Relaxed point defects in CmCrGe3 (P63/mmc)

Each is one defect in a periodic cell, named by the atoms that it adds and removes. Nearby atoms may have rearranged, and its site needn't be the most stable one. Unless it was free, the lattice is the bulk crystal's, which may come from another functional.

One interstitial H atom (Cm4Cr4Ge12H, net moment 0.6 μB), relaxed in r2SCAN with the lattice free:
21
Lattice="-3.0703 -5.3146 -0.001 3.0479 -5.3016 -0.0021 -0.0026 0.0031 11.7066" pbc="T T T"
H 1.655 -4.221 0.128
Ge -1.252 -6.315 1.417
Ge 0.058 -8.491 1.535
Ge 1.3 -6.33 1.509
Cm 0.036 -3.518 1.489
Cr -3.004 -5.291 2.918
Cm 0.032 -7.035 4.407
Ge -1.222 -4.239 4.366
Ge 1.321 -4.24 4.373
Ge 0.05 -2.042 4.366
Cr -3.002 -5.289 5.852
Cm 0.037 -3.504 7.216
Ge 0.048 -8.517 7.314
Ge -1.2 -6.333 7.319
Ge 1.319 -6.319 7.313
Cr -2.975 -5.307 8.756
Ge 1.279 -4.227 9.975
Cm 0.041 -7.036 10.223
Ge -1.242 -4.231 10.262
Ge 0.04 -2.03 10.265
Cr -0.082 -10.509 11.695
